Relaxed structures from a DFT study of these cases:
- P in place of one Co atom 0.7 Å below the Si-terminated CoSi2(111) surface
- P in place of one Co atom 3.8 Å below the Si-terminated CoSi2(111) surface

They can include metastable forms, forms that only their symmetry keeps from distorting, and reference structures, such as a clean host or a free molecule. Many lattices were held, and may come from another functional. Learned potentials proposed many of the starting structures, and made any amorphous part.

A slab (15 Co, 1 P and 32 Si atoms), relaxed in rev-vdW-DF2 with the first 12 atoms held:
48
Lattice="7.5604 0 0 -3.7802 6.5475 0 0 0 24.3" pbc="T T F"
Si 0 2.183 5.5
Si 3.78 2.183 5.5
Si -1.89 5.456 5.5
Si 1.89 5.456 5.5
Co 1.89 1.091 6.272
Co 5.67 1.091 6.272
Co 0 4.365 6.272
Co 3.78 4.365 6.272
Si 0 0 7.043
Si 3.78 0 7.043
Si -1.89 3.274 7.043
Si 1.89 3.274 7.043
Si 1.89 1.094 8.563
Si 5.67 1.091 8.559
Si 0.002 4.364 8.563
Si 3.778 4.364 8.562
Co -1.89 3.276 9.361
Co 1.89 3.274 9.384
Co -3.778 6.546 9.361
Co -0.002 6.546 9.361
Si -0.005 2.18 10.129
Si 3.785 2.18 10.129
Si -1.891 5.456 10.118
Si 1.89 5.462 10.129
Si 3.786 0.003 11.665
Si 7.554 0.003 11.665
Si 1.89 3.274 11.692
Si 5.67 3.267 11.665
Co -0.009 2.178 12.446
Co 3.788 2.178 12.446
Co -1.89 5.456 12.441
Co 1.89 5.465 12.446
Si 1.89 1.094 13.202
Si 0.002 4.364 13.202
Si 3.778 4.364 13.202
Si 5.67 1.091 13.275
Si 0.005 2.185 14.733
Si 3.774 2.185 14.732
Si -1.891 5.456 14.743
Si 1.89 5.45 14.733
Co 1.89 1.082 15.53
Co -0.009 4.369 15.53
Co 3.788 4.369 15.53
Si 3.829 0.028 16.242
Si 7.51 0.029 16.242
Si 5.67 3.217 16.242
Si 1.889 3.274 16.184
P 5.669 1.091 17.261

A slab (15 Co, 1 P and 32 Si atoms), relaxed in rev-vdW-DF2 with the first 12 atoms held:
48
Lattice="7.5604 0 0 -3.7802 6.5475 0 0 0 24.3" pbc="T T F"
Si 0 2.183 5.5
Si 3.78 2.183 5.5
Si -1.89 5.456 5.5
Si 1.89 5.456 5.5
Co 1.89 1.091 6.272
Co 5.67 1.091 6.272
Co 0 4.365 6.272
Co 3.78 4.365 6.272
Si 0 0 7.043
Si 3.78 0 7.043
Si -1.89 3.274 7.043
Si 1.89 3.274 7.043
Si 5.67 1.091 8.541
Si 1.89 1.095 8.556
Si 0.003 4.363 8.556
Si 3.777 4.363 8.556
Co 3.781 0.001 9.361
Co 7.559 0.001 9.361
Co 1.89 3.274 9.409
Co 5.67 3.272 9.361
Si -0.006 2.179 10.177
Si 3.786 2.179 10.176
Si -1.89 5.456 10.154
Si 1.89 5.463 10.177
Si -1.89 3.285 11.652
Si 1.89 3.273 11.715
Si -3.77 6.541 11.652
Si -0.01 6.541 11.652
Co -0.019 2.171 12.527
Co 3.799 2.171 12.526
Co -1.89 5.456 12.486
Co 1.891 5.478 12.527
Si 5.67 1.091 13.129
Si 1.891 1.082 13.24
Si -0.006 4.369 13.24
Si 3.788 4.369 13.24
Si -1.889 5.455 14.735
Si 0.057 2.214 14.781
Si 3.725 2.214 14.781
Si 1.892 5.391 14.781
Co 1.891 1.1 15.603
Co 0.01 4.359 15.603
Co 3.773 4.359 15.603
P 5.672 1.091 16.043
Si 1.891 3.273 16.198
Si -1.889 3.463 16.389
Si -3.614 6.451 16.389
Si -0.163 6.452 16.389

A slab (15 Co, 1 P and 32 Si atoms), relaxed in rev-vdW-DF2 with the first 12 atoms held:
48
Lattice="7.5604 0 0 -3.7802 6.5475 0 0 0 24.3" pbc="T T F"
Si 0 2.183 5.5
Si 3.78 2.183 5.5
Si -1.89 5.456 5.5
Si 1.89 5.456 5.5
Co 1.89 1.091 6.272
Co 5.67 1.091 6.272
Co 0 4.365 6.272
Co 3.78 4.365 6.272
Si 0 0 7.043
Si 3.78 0 7.043
Si -1.89 3.274 7.043
Si 1.89 3.274 7.043
Si 5.67 1.099 8.542
Si -0.006 4.361 8.542
Si 3.787 4.362 8.542
Si 1.89 1.091 8.567
Co -1.89 3.274 9.374
Co 1.89 3.29 9.398
Co 0.014 6.539 9.398
Co 3.766 6.54 9.398
Si 1.89 5.457 10.023
Si -0.014 2.191 10.136
Si 3.795 2.191 10.136
Si -1.89 5.439 10.136
Si 0.124 0.072 11.653
Si 3.657 0.072 11.653
Si 1.89 3.132 11.653
Si -1.89 3.274 11.659
Co 0 2.183 12.496
Co 3.78 2.183 12.496
Co -1.89 5.457 12.496
P 1.891 5.456 12.56
Si 1.89 1.092 13.36
Si 5.67 1.253 13.371
Si -0.139 4.285 13.37
Si 3.92 4.284 13.371
Si 0.021 2.171 14.874
Si 3.76 2.171 14.874
Si -1.89 5.48 14.874
Si 1.891 5.456 15.093
Co 1.891 1.091 15.65
Co 5.671 1.094 15.611
Co -0.002 4.364 15.611
Co 3.783 4.364 15.612
Si 0.02 0.012 16.349
Si 3.761 0.012 16.349
Si -1.889 3.274 16.313
Si 1.89 3.251 16.349
